Relaxed surfaces of SrCu2B2O6 (I-42m)

Miller indices refer to the conventional cell with roughly a = 9.0 Å, c = 6.6 Å. A slab's termination, or an adsorbate's site, needn't be the most stable one. Unless it was free, the lattice is the bulk crystal's, which may come from another functional.

A (101) slab (8 B, 8 Cu, 24 O and 4 Sr atoms), relaxed in r2SCAN with the first 20 atoms held:
44
Lattice="7.1862 0 0 1.5567 7.0161 0 0 0 25.0746" pbc="T T F"
O 3.32 1.533 10.784
Cu 2.246 3.128 10.816
O 1.288 4.82 10.868
O 5.308 0.181 10.952
B 4.605 1.343 11.197
Sr 5.924 4.755 11.397
B 2.355 5.304 11.597
O 3.336 4.365 11.843
O 5.308 2.28 11.926
Cu 6.752 0.977 11.978
O 2.448 6.599 12.01
O 0.895 1.85 13.065
Cu 2.154 0.403 13.209
O 5.021 6.01 13.493
O 6.927 3.87 13.691
B 0.806 3 13.791
Sr 4.372 3.508 14.08
B 5.64 6.879 14.368
O 3.464 1.092 14.468
O 1.789 3.416 14.667
O 3.804 4.146 8.026
Cu 5.103 2.956 8.215
O 6.307 1.53 8.367
B 3.865 5.392 8.54
O 2.81 6.273 8.478
Sr 7.613 6.117 8.814
B 7.155 2.374 9.057
O 6.693 3.682 9.073
O 4.961 5.929 9.228
Cu 2.261 0.457 9.576
O 1.08 1.991 9.742
Cu 7.88 4.99 15.005
O 6.706 6.533 15.155
O 1.866 6.154 16.022
Cu 6.359 0.678 16.142
O 5.305 2.302 16.308
O 3.638 4.574 16.38
B 3.106 5.851 16.485
Sr 2.676 2.146 16.653
B 6.464 2.878 16.834
O 7.468 1.959 17.03
O 6.651 4.202 17.043
Cu 5.318 5.404 16.961
O 4.005 6.746 17.032

A (100) slab (12 B, 12 Cu, 36 O and 6 Sr atoms), relaxed in r2SCAN with the first 24 atoms held:
66
Lattice="6.6815 0 0 0.0011 8.9953 0 0 0 28.9017" pbc="T T F"
Sr 0 0 12.201
Sr 3.341 0 12.201
O 1.421 3.615 13.086
O 5.262 5.38 13.086
Cu 5.192 3.464 13.234
Cu 1.491 5.531 13.234
O 5.047 1.545 13.514
O 1.636 7.451 13.514
O 1.706 1.317 13.751
O 4.977 7.679 13.751
B 1.616 2.663 14.041
B 5.067 6.333 14.041
B 4.956 1.835 14.861
B 1.726 7.16 14.861
O 5.047 3.181 15.15
O 1.635 5.814 15.15
O 1.707 2.953 15.387
O 4.976 6.042 15.387
Cu 1.851 1.034 15.668
Cu 4.832 7.962 15.668
O 4.761 0.883 15.816
O 1.922 8.113 15.816
Sr 0.001 4.498 16.701
Sr 3.341 4.498 16.701
Sr 0.001 4.498 8.187
O 1.04 0.929 8.572
O 5.643 8.067 8.572
Cu 5.595 0.893 8.909
Cu 1.087 8.102 8.909
O 5.307 2.761 9.04
O 1.376 6.234 9.04
O 1.66 3.155 9.244
O 5.023 5.84 9.244
B 1.462 1.829 9.525
B 5.221 7.167 9.525
B 5.027 2.598 10.384
B 1.655 6.398 10.384
O 4.915 1.271 10.734
O 1.768 7.724 10.734
O 1.594 1.532 10.872
O 5.088 7.463 10.872
Cu 1.677 3.456 11.164
Cu 5.005 5.539 11.164
O 4.981 3.613 11.296
O 1.702 5.382 11.296
O 1.986 0.896 17.62
O 4.697 8.099 17.62
Cu 4.774 1.043 17.754
Cu 1.909 7.952 17.754
O 5.038 2.962 18.026
O 1.645 6.034 18.026
O 1.777 3.233 18.159
O 4.906 5.762 18.159
B 1.745 1.904 18.511
B 4.938 7.092 18.511
B 5.209 2.669 19.367
B 1.474 6.326 19.367
O 5 1.348 19.663
O 1.683 7.648 19.663
O 1.383 1.726 19.832
O 5.3 7.269 19.832
Cu 1.065 3.595 19.968
Cu 5.618 5.401 19.968
O 5.656 3.573 20.308
O 1.027 5.423 20.308
Sr 0 0 20.684

A (001) slab (16 B, 16 Cu, 48 O and 8 Sr atoms), relaxed in r2SCAN with the first 42 atoms held:
88
Lattice="9.0012 0 0 0 8.9953 0 0 0 28.7631" pbc="T T F"
O 0.885 0.882 12.461
Cu 7.968 1.033 12.531
Cu 1.033 7.961 12.531
O 8.116 8.112 12.461
O 6.051 1.316 12.676
O 3.187 1.544 12.747
B 1.84 1.834 12.656
O 7.687 2.952 12.675
O 1.551 3.181 12.746
O 7.451 5.813 12.747
O 1.314 6.042 12.675
B 7.161 7.16 12.656
O 5.815 7.45 12.747
O 2.95 7.678 12.676
B 6.341 2.662 12.766
B 2.66 6.332 12.766
Cu 3.467 3.463 12.892
Cu 5.534 5.531 12.892
O 5.386 3.614 12.961
O 3.615 5.38 12.962
Sr 4.501 -0.001 14.382
Sr 0 4.497 14.382
O 3.615 3.614 15.802
O 5.386 5.379 15.802
Cu 5.534 3.463 15.872
Cu 3.467 5.53 15.872
O 5.815 1.544 16.016
B 2.66 2.661 15.997
O 7.451 3.18 16.016
O 1.551 5.813 16.017
B 6.341 6.332 15.997
O 3.187 7.45 16.016
O 2.95 1.315 16.088
B 7.161 1.834 16.107
O 1.314 2.952 16.088
O 7.687 6.041 16.088
B 1.84 7.159 16.107
O 6.051 7.678 16.087
Cu 1.033 1.033 16.232
Cu 7.968 7.961 16.232
O 8.116 0.882 16.302
O 0.885 8.112 16.302
Sr 0 4.496 7.94
O 7.486 3.179 9.211
O 3.607 3.63 9.152
O 5.394 5.362 9.152
O 1.516 5.813 9.213
O 1.277 3.003 9.288
Cu 5.529 3.466 9.271
Cu 3.472 5.526 9.272
O 7.725 5.989 9.287
B 2.641 2.69 9.353
B 6.36 6.302 9.352
O 5.829 1.613 9.503
B 7.163 1.838 9.452
B 1.838 7.155 9.453
O 3.172 7.379 9.504
O 8.117 0.883 9.636
Cu 1.013 1.054 9.618
O 2.874 1.381 9.597
O 6.127 7.611 9.597
Cu 7.988 7.938 9.617
O 0.884 8.109 9.637
Sr 4.501 8.994 10.87
Sr 0 4.497 11.145
Sr 4.501 8.994 17.618
Sr 0 4.497 17.893
O 0.888 0.881 19.117
Cu 7.945 1.012 19.142
Cu 1.057 7.981 19.142
O 8.114 8.111 19.117
O 7.619 2.875 19.163
O 1.383 6.118 19.164
B 1.844 1.833 19.305
O 1.621 3.167 19.257
O 7.381 5.826 19.257
B 7.157 7.16 19.305
B 6.311 2.641 19.417
B 2.69 6.352 19.418
O 6 1.277 19.483
O 3.186 1.509 19.548
Cu 3.471 3.469 19.498
Cu 5.531 5.524 19.498
O 5.816 7.484 19.548
O 3.002 7.716 19.483
O 5.37 3.604 19.627
O 3.632 5.388 19.627
Sr 4.501 8.994 20.825

A (211) slab (16 B, 16 Cu, 48 O and 8 Sr atoms), relaxed in r2SCAN with the first 32 atoms held:
88
Lattice="7.1867 0 0 2.5236 10.9168 0 0 0 29.254" pbc="T T F"
Sr 4.368 0.652 12.023
Cu 6.491 3.927 12.255
O 1.819 0.968 12.452
Cu 3.476 6.889 12.582
O 7.508 9.153 12.778
O 2.166 5.522 13.029
O 5.398 2.687 13.281
Cu 3.384 10.437 13.328
Cu 6.064 7.994 13.373
Sr 2.815 3.055 13.747
O 7.447 3.561 13.907
B 8.212 8.695 13.874
O 4.739 6.764 14.03
O 2.31 9.064 14.14
B 6.381 2.754 14.248
O 3.722 0.76 14.596
O 7.508 7.804 14.658
O 4.523 10.006 14.819
B 4.832 5.838 15.026
O 3.85 4.901 15.274
B 5.627 10.655 15.287
O 6.292 2.11 15.445
Sr 1.262 5.458 15.471
Cu 3.384 8.734 15.703
O 5.899 5.775 15.9
Cu 5.032 0.779 16.03
O 1.878 3.043 16.226
O 6.246 10.329 16.476
O 2.291 7.493 16.729
Cu 7.62 1.884 16.821
Cu 4.941 4.327 16.776
Sr 6.895 7.862 17.195
O 5.307 2.147 7.92
O 3.29 0.896 8.346
O 5.845 6.82 8.296
B 7.062 7.11 8.322
O 8.276 7.467 8.407
B 4.603 1.157 8.535
O 7.807 3.255 8.592
Sr 3.457 6.573 8.878
Cu 6.747 1.788 9.008
Cu 4.901 10.486 9.121
O 3.321 4.319 9.439
O 5.418 0.488 9.479
Cu 2.101 2.858 9.722
Cu 6.95 4.371 9.723
O 3.867 8.987 9.823
O 1.021 1.282 10.175
Sr 8.526 9.124 10.404
B 4.089 3.834 10.47
O 5.987 9.635 10.502
O 5.291 4.395 10.801
B 4.869 8.891 10.789
O 3.493 2.79 11.146
O 2.214 6.831 11.121
O 7.583 5.271 11.396
B 0.863 0.83 11.461
O 6.964 0.068 11.837
B 1.544 5.829 11.829
O 4.746 8.19 11.948
B 2.583 2.599 17.333
O 4.343 8.38 17.332
O 6.342 0.594 17.465
O 3.856 2.951 17.634
B 3.24 7.655 17.721
O 1.864 1.676 18.094
O 7.753 5.714 18.051
O 6.127 3.901 18.27
B 8.853 10.608 18.478
B 7.244 4.591 18.667
O 7.785 9.778 18.715
Sr 5.237 10.285 18.805
O 3.077 7.231 19.02
Cu 4.381 4.006 19.265
Cu 2.014 5.618 19.423
O 2.727 10.416 19.367
O 8.03 4.134 19.697
O 5.862 7.99 19.724
Cu 8.928 8.861 20.008
Cu 4.574 6.629 20.097
Sr 0.592 1.911 20.318
O 3.556 5.124 20.416
B 6.71 7.256 20.586
O 2.963 1.017 20.808
O 8.022 7.513 20.775
B 4.179 1.368 20.895
O 5.399 1.649 20.926
O 6.035 6.196 21.118

A (103) slab (20 B, 20 Cu, 60 O and 10 Sr atoms), relaxed in r2SCAN with the first 41 atoms held:
110
Lattice="8.9953 0 0 4.4973 13.909 0 0 0 25.9023" pbc="T T F"
O 1.317 2.454 11.311
O 7.451 2.701 11.323
Cu 5.532 3.008 11.396
O 3.615 3.168 11.429
B 2.663 2.194 11.469
Sr 4.498 8.738 11.514
O 8.113 0.398 11.598
Cu 1.034 0.559 11.631
B 7.16 1.372 11.559
O 2.953 0.866 11.704
O 5.814 1.113 11.716
O 5.38 12.588 12.024
Cu 12.459 12.461 12.127
O 10.54 12.224 12.335
B 6.333 11.708 12.443
O 7.679 12.011 12.461
Sr 8.995 4.369 12.595
O 12.176 10.636 12.728
B 10.83 10.938 12.747
O 6.042 10.423 12.855
Cu 7.962 10.185 13.062
O 9.878 10.058 13.166
O 5.814 7.625 13.473
O 2.953 7.872 13.485
B 7.16 7.366 13.631
Cu 10.029 8.179 13.558
O 8.112 8.34 13.591
Sr 4.498 0 13.676
B 2.662 6.543 13.721
O 3.615 5.569 13.76
Cu 5.531 5.73 13.793
O 7.45 6.037 13.866
O 10.312 6.284 13.878
O 5.38 3.851 14.186
Cu 3.464 3.724 14.289
O 1.545 3.486 14.497
B 6.333 2.97 14.605
O 7.679 3.273 14.623
Sr 4.497 9.54 14.757
O 3.181 1.898 14.89
B 1.835 2.201 14.909
O 7.652 1.839 8.18
O 1.726 2.044 8.259
Cu 3.613 2.153 8.276
O 5.354 2.557 8.272
B 6.302 1.585 8.35
Sr 4.501 8.002 8.412
O 3.177 0.3 8.493
B 1.87 0.68 8.493
O 6.076 0.265 8.666
Cu 12.438 13.873 8.673
O 5.353 13.713 8.778
O 12.604 11.919 9.083
Cu 5.501 11.795 9.186
B 11.675 10.944 9.256
O 10.339 11.16 9.348
Sr 8.997 3.35 9.387
O 11.99 9.57 9.378
O 5.764 9.767 9.396
O 7.349 11.435 9.409
B 7.119 10.108 9.477
O 8.097 9.153 9.605
Cu 10.028 9.318 9.56
O 9.876 7.406 9.778
Cu 7.962 7.286 9.947
O 6.022 7.007 10.011
B 10.826 6.504 10.146
O 3.192 6.801 10.101
Sr 9.027 13.08 10.22
O 7.669 5.437 10.427
B 6.324 5.727 10.486
O 10.553 5.223 10.556
Cu 3.467 4.982 10.827
O 5.38 4.905 11.002
O 6.033 1.68 15
Cu 7.957 1.453 15.224
O 0.883 1.298 15.286
O 12.622 13.451 15.533
Cu 5.524 13.351 15.69
B 11.663 12.552 15.84
O 10.312 12.81 15.803
O 7.435 13.069 15.804
Sr 8.947 5.191 16.046
Cu 10.024 10.928 16.146
B 7.163 11.755 16.09
O 8.109 10.793 16.224
O 11.962 11.236 16.215
O 5.803 11.482 16.235
Cu 7.933 8.906 16.532
O 9.877 9.053 16.461
B 10.847 8.132 16.761
O 5.971 8.696 16.843
Sr 4.486 1.03 16.88
O 10.617 6.813 16.931
O 7.602 7.087 16.862
O 3.197 8.49 16.902
B 6.278 7.327 17.028
Cu 3.464 6.487 17.209
O 5.354 6.383 17.339
O 7.39 4.132 17.644
O 3.622 4.582 17.618
Cu 5.528 4.432 17.702
B 2.606 3.685 17.804
O 10.291 4.05 17.754
O 8.098 1.812 17.851
Cu 0.862 2.191 17.9
B 7.161 2.802 17.9
Sr 4.467 10.249 17.858
O 2.752 2.313 17.993
O 5.82 2.543 18.121
